Relaxed structures from a DFT study of cleavage through a sheet of Ge on Co sites in the (0001) plane of Co (P63/mmc); 4.78 Ge per nm² or 1 per 4 primitive cells of the plane, neutral cell, cut between atomic planes 1.98 Å apart

They can include metastable forms, forms that only their symmetry keeps from distorting, and reference structures, such as a clean host or a free molecule. Many lattices were held, and may come from another functional. Learned potentials proposed many of the starting structures, and made any amorphous part.

A slab (31 Co and 1 Ge atoms, net moment 48.3 μB), relaxed in PBEsol with the first 8 atoms held:
32
Lattice="4.9146 0 0 2.4573 4.2562 0 0 0 26.4" pbc="T T F"
Co 1.228 0.71 12.203
Co 3.685 0.71 12.203
Co 2.456 2.838 12.203
Co 4.914 2.838 12.203
Co 2.456 1.419 14.188
Co 4.914 1.419 14.188
Co 3.685 3.547 14.188
Co 6.142 3.547 14.188
Co 2.456 1.419 6.297
Co 4.914 1.419 6.297
Co 3.685 3.547 6.298
Co 6.142 3.547 6.297
Co 1.228 0.709 8.225
Co 3.685 0.71 8.225
Co 2.457 2.838 8.225
Co 4.913 2.838 8.225
Co 2.457 1.418 10.235
Co 4.913 1.418 10.235
Co 3.685 3.547 10.234
Co 6.142 3.548 10.235
Co 1.228 0.717 16.172
Co 3.685 0.71 16.159
Co 2.45 2.834 16.172
Co 4.92 2.834 16.172
Co 2.46 1.417 18.145
Co 4.91 1.417 18.145
Co 3.685 3.547 18.144
Co 6.142 3.551 18.145
Co 1.228 0.706 20.091
Co 2.459 2.839 20.091
Co 4.911 2.839 20.091
Ge 3.685 0.71 20.341

A periodic cell of the crystal with a sheet of the guest (Co31Ge, net moment 47.4 μB), relaxed in PBEsol with its height free:
{"group": "P-6m2", "cell": {"a": 4.915, "c": 15.942}, "sites": [["Co", "1c", "1/3", "2/3", 0], ["Co", "2h", "1/3", "2/3", 0.2486], ["Co", "2i", "2/3", "1/3", 0.1244], ["Co", "2i", "2/3", "1/3", 0.3745], ["Co", "3j", 0.3334, 0.1667, 0], ["Co", "3k", 0.3344, 0.1672, 0.5], ["Co", "6n", 0.1657, 0.3314, 0.3721], ["Co", "6n", 0.1665, 0.333, 0.1243], ["Co", "6n", 0.3328, 0.1664, 0.2493], ["Ge", "1d", "1/3", "2/3", 0.5]]}
